Relaxed structures: Fm-3m CaO(100) on Cmcm SnSe(010)

8 cells of CaO(100) on 5 of SnSe(010), with [010] along [10-2]; the film is strained by −0.7% and −1.4% in the plane and +0.8% along its normal. The learned potential PET-MAD placed the film on the substrate, for up to three pairs of terminations. DFT then relaxed up to 6 Å on each side of the interface, with the rest of the substrate held and the rest of the film rigid, and the same atoms of each slab alone.

The interface (64 Ca, 64 O, 40 Se and 40 Sn atoms), relaxed in r2SCAN+rVV10:
208
Lattice="-8.4568 4.2553 0 -4.2284 -8.5105 0 0 0 53.76" pbc="T T F"
Sn -11.764 -4.422 6.585
Sn -7.536 -4.422 6.585
Sn -3.308 -4.422 6.585
Sn -7.536 -0.167 6.585
Sn -3.308 -0.167 6.585
Se -5.265 -6.454 6.831
Se -9.493 -2.199 6.831
Se -5.265 -2.199 6.831
Se -9.493 2.057 6.831
Se -5.265 2.057 6.831
Se -11.612 -4.332 9.286
Se -7.384 -4.332 9.286
Se -3.156 -4.332 9.286
Se -7.384 -0.076 9.286
Se -3.156 -0.076 9.286
Sn -5.438 -6.571 9.534
Sn -9.666 -2.316 9.534
Sn -5.438 -2.316 9.534
Sn -1.209 -2.316 9.534
Sn -5.438 1.939 9.534
Sn -7.4 -6.383 12.522
Sn -3.171 -6.383 12.522
Sn -7.4 -2.128 12.522
Sn -3.171 -2.128 12.522
Sn -7.4 2.128 12.522
Se -9.514 -4.255 12.768
Se -5.285 -4.255 12.768
Se -9.514 0 12.768
Se -5.285 0 12.768
Se -1.057 0 12.768
Se -7.4 -6.383 15.228
Se -3.171 -6.383 15.228
Se -7.4 -2.128 15.228
Se -3.171 -2.128 15.228
Se -7.4 2.128 15.228
Sn -9.514 -4.255 15.474
Sn -5.285 -4.255 15.474
Sn -9.514 0 15.474
Sn -5.285 0 15.474
Sn -1.057 0 15.474
Sn -11.628 -4.255 18.391
Sn -7.4 -4.255 18.391
Sn -3.171 -4.255 18.391
Sn -7.4 0 18.391
Sn -3.171 0 18.391
Se -5.285 -6.383 18.637
Se -9.514 -2.128 18.637
Se -5.285 -2.128 18.637
Se -1.057 -2.128 18.637
Se -5.286 2.128 18.637
Se -11.628 -4.255 21.096
Se -7.4 -4.255 21.096
Se -3.171 -4.255 21.096
Se -7.4 0 21.096
Se -3.171 0 21.096
Sn -5.285 -6.383 21.343
Sn -9.514 -2.128 21.343
Sn -5.285 -2.128 21.343
Sn -1.057 -2.128 21.343
Sn -5.286 2.128 21.343
Sn -7.17 -6.292 24.321
Sn -11.338 -1.988 24.348
Sn -7.213 2.137 24.343
Sn -2.843 -2.127 24.355
Sn -7.246 -1.932 24.374
Se -9.389 0.023 24.38
Se -5.166 -4.256 24.535
Se -9.408 -4.243 24.509
Se -5.205 0.043 24.493
Se -0.968 -0.004 24.486
Se -7.289 -6.374 27.057
Se -11.497 -2.145 27.102
Se -7.266 -2.099 27.124
Se -3.047 -2.093 27.108
Se -7.257 2.154 27.129
Sn -9.275 -4.153 27.168
Sn -4.911 -4.24 27.174
Sn -0.859 -0.005 27.165
Sn -5.032 0.085 27.176
Sn -9.084 0.047 27.701
O -8.762 0.064 29.853
Ca -4.53 -7.344 30.336
Ca -8.728 -5.274 30.338
Ca -2.507 -3.069 30.288
Ca -9.861 -2.138 30.293
Ca -6.59 -1.046 30.253
Ca -3.449 0.086 30.325
Ca -7.654 2.262 30.258
O -6.628 -6.319 30.45
O -3.464 -5.22 30.415
O -10.872 -4.187 30.404
Ca -5.612 -4.199 30.385
O -7.723 -3.128 30.417
O -4.546 -2.053 30.414
O -1.343 -1.001 30.381
O -5.582 1.122 30.381
O -4.514 -7.379 32.722
Ca -6.64 -6.32 32.747
O -8.761 -5.254 32.723
Ca -3.467 -5.244 32.721
Ca -10.868 -4.193 32.723
O -5.583 -4.177 32.738
Ca -7.705 -3.12 32.72
O -2.385 -3.127 32.68
O -9.802 -2.03 32.681
Ca -4.531 -2.049 32.728
O -6.673 -0.981 32.677
Ca -1.347 -0.993 32.705
Ca -8.754 0.072 32.744
O -3.468 0.061 32.715
Ca -5.584 1.126 32.703
O -7.708 2.166 32.676
Ca -4.526 -7.377 35.119
O -6.64 -6.313 35.119
Ca -8.754 -5.25 35.119
O -3.468 -5.25 35.119
O -10.868 -4.186 35.119
Ca -5.583 -4.186 35.119
O -7.697 -3.122 35.119
Ca -2.411 -3.122 35.119
Ca -9.811 -2.058 35.119
O -4.526 -2.058 35.119
Ca -6.64 -0.994 35.119
O -1.354 -0.994 35.119
O -8.754 0.07 35.119
Ca -3.468 0.07 35.119
O -5.583 1.133 35.119
Ca -7.697 2.197 35.119
O -4.526 -7.377 37.534
Ca -6.64 -6.313 37.534
O -8.754 -5.25 37.534
Ca -3.468 -5.25 37.534
Ca -10.868 -4.186 37.534
O -5.583 -4.186 37.534
Ca -7.697 -3.122 37.534
O -2.411 -3.122 37.534
O -9.811 -2.058 37.534
Ca -4.526 -2.058 37.534
O -6.64 -0.994 37.534
Ca -1.354 -0.994 37.534
Ca -8.754 0.07 37.534
O -3.468 0.07 37.534
Ca -5.583 1.133 37.534
O -7.697 2.197 37.534
Ca -4.526 -7.377 39.949
O -6.64 -6.313 39.949
Ca -8.754 -5.25 39.949
O -3.468 -5.25 39.949
O -10.868 -4.186 39.949
Ca -5.583 -4.186 39.949
O -7.697 -3.122 39.949
Ca -2.411 -3.122 39.949
Ca -9.811 -2.058 39.949
O -4.526 -2.058 39.949
Ca -6.64 -0.994 39.949
O -1.354 -0.994 39.949
O -8.754 0.07 39.949
Ca -3.468 0.07 39.949
O -5.583 1.133 39.949
Ca -7.697 2.197 39.949
O -4.526 -7.377 42.364
Ca -6.64 -6.313 42.364
O -8.754 -5.25 42.364
Ca -3.468 -5.25 42.364
Ca -10.868 -4.186 42.364
O -5.583 -4.186 42.364
Ca -7.697 -3.122 42.364
O -2.411 -3.122 42.364
O -9.811 -2.058 42.364
Ca -4.526 -2.058 42.364
O -6.64 -0.994 42.364
Ca -1.354 -0.994 42.364
Ca -8.754 0.07 42.364
O -3.468 0.07 42.364
Ca -5.583 1.133 42.364
O -7.697 2.197 42.364
Ca -4.524 -7.378 44.766
O -6.64 -6.313 44.755
Ca -8.753 -5.25 44.766
O -3.468 -5.249 44.755
O -10.868 -4.185 44.755
Ca -5.581 -4.187 44.766
O -7.697 -3.122 44.755
Ca -2.41 -3.123 44.766
Ca -9.81 -2.059 44.766
O -4.526 -2.058 44.755
Ca -6.639 -0.995 44.766
O -1.354 -0.994 44.755
O -8.754 0.07 44.755
Ca -3.467 0.069 44.766
O -5.583 1.134 44.755
Ca -7.696 2.196 44.766
O -4.525 -7.379 47.114
Ca -6.638 -6.316 47.147
O -8.754 -5.252 47.114
Ca -3.466 -5.252 47.147
Ca -10.866 -4.188 47.147
O -5.582 -4.188 47.114
Ca -7.695 -3.124 47.147
O -2.411 -3.124 47.114
O -9.811 -2.06 47.114
Ca -4.524 -2.061 47.147
O -6.639 -0.997 47.114
Ca -1.352 -0.997 47.147
Ca -8.752 0.067 47.147
O -3.468 0.067 47.114
Ca -5.581 1.131 47.147
O -7.696 2.195 47.114

The strained slab of Fm-3m CaO(100) alone (64 Ca and 64 O atoms), relaxed in r2SCAN+rVV10:
128
Lattice="-8.4568 4.2553 0 -4.2284 -8.5105 0 0 0 30.24" pbc="T T F"
Ca -4.447 -7.371 6.723
O -6.562 -6.307 6.747
Ca -8.675 -5.243 6.723
O -3.39 -5.243 6.747
O -10.79 -4.179 6.747
Ca -5.504 -4.179 6.723
O -7.619 -3.115 6.747
Ca -2.333 -3.115 6.723
Ca -9.733 -2.052 6.723
O -4.447 -2.052 6.747
Ca -6.561 -0.988 6.723
O -1.276 -0.988 6.747
O -8.676 0.076 6.747
Ca -3.39 0.076 6.723
O -5.505 1.14 6.747
Ca -7.618 2.204 6.723
O -4.447 -7.37 9.089
Ca -6.562 -6.307 9.099
O -8.676 -5.243 9.089
Ca -3.39 -5.243 9.099
Ca -10.79 -4.179 9.099
O -5.505 -4.179 9.089
Ca -7.619 -3.115 9.099
O -2.333 -3.115 9.089
O -9.733 -2.051 9.089
Ca -4.447 -2.051 9.099
O -6.562 -0.987 9.089
Ca -1.276 -0.987 9.099
Ca -8.676 0.076 9.099
O -3.39 0.076 9.089
Ca -5.505 1.14 9.099
O -7.619 2.204 9.089
Ca -4.448 -7.37 11.498
O -6.562 -6.306 11.498
Ca -8.676 -5.242 11.498
O -3.39 -5.242 11.498
O -10.79 -4.178 11.498
Ca -5.505 -4.178 11.498
O -7.619 -3.114 11.498
Ca -2.333 -3.114 11.498
Ca -9.733 -2.051 11.498
O -4.448 -2.051 11.498
Ca -6.562 -0.987 11.498
O -1.276 -0.987 11.498
O -8.676 0.077 11.498
Ca -3.391 0.077 11.498
O -5.505 1.141 11.498
Ca -7.619 2.205 11.498
O -4.448 -7.37 13.913
Ca -6.562 -6.306 13.913
O -8.676 -5.242 13.913
Ca -3.39 -5.242 13.913
Ca -10.79 -4.178 13.913
O -5.505 -4.178 13.913
Ca -7.619 -3.114 13.913
O -2.333 -3.114 13.913
O -9.733 -2.051 13.913
Ca -4.448 -2.051 13.913
O -6.562 -0.987 13.913
Ca -1.276 -0.987 13.913
Ca -8.676 0.077 13.913
O -3.391 0.077 13.913
Ca -5.505 1.141 13.913
O -7.619 2.205 13.913
Ca -4.448 -7.37 16.328
O -6.562 -6.306 16.328
Ca -8.676 -5.242 16.328
O -3.39 -5.242 16.328
O -10.79 -4.178 16.328
Ca -5.505 -4.178 16.328
O -7.619 -3.114 16.328
Ca -2.333 -3.114 16.328
Ca -9.733 -2.051 16.328
O -4.448 -2.051 16.328
Ca -6.562 -0.987 16.328
O -1.276 -0.987 16.328
O -8.676 0.077 16.328
Ca -3.391 0.077 16.328
O -5.505 1.141 16.328
Ca -7.619 2.205 16.328
O -4.448 -7.37 18.743
Ca -6.562 -6.306 18.743
O -8.676 -5.242 18.743
Ca -3.39 -5.242 18.743
Ca -10.79 -4.178 18.743
O -5.505 -4.178 18.743
Ca -7.619 -3.114 18.743
O -2.333 -3.114 18.743
O -9.733 -2.051 18.743
Ca -4.448 -2.051 18.743
O -6.562 -0.987 18.743
Ca -1.276 -0.987 18.743
Ca -8.676 0.077 18.743
O -3.391 0.077 18.743
Ca -5.505 1.141 18.743
O -7.619 2.205 18.743
Ca -4.446 -7.371 21.145
O -6.562 -6.306 21.134
Ca -8.675 -5.243 21.145
O -3.39 -5.242 21.134
O -10.79 -4.178 21.134
Ca -5.503 -4.179 21.145
O -7.619 -3.114 21.134
Ca -2.332 -3.115 21.145
Ca -9.732 -2.051 21.145
O -4.448 -2.05 21.134
Ca -6.561 -0.988 21.145
O -1.276 -0.987 21.134
O -8.676 0.077 21.134
Ca -3.389 0.076 21.145
O -5.505 1.141 21.134
Ca -7.618 2.204 21.145
O -4.447 -7.372 23.493
Ca -6.56 -6.308 23.526
O -8.676 -5.244 23.493
Ca -3.389 -5.245 23.526
Ca -10.788 -4.181 23.526
O -5.504 -4.18 23.493
Ca -7.617 -3.117 23.526
O -2.333 -3.117 23.493
O -9.733 -2.053 23.493
Ca -4.446 -2.053 23.526
O -6.561 -0.989 23.493
Ca -1.274 -0.989 23.526
Ca -8.674 0.074 23.526
O -3.39 0.075 23.493
Ca -5.503 1.138 23.526
O -7.619 2.203 23.493
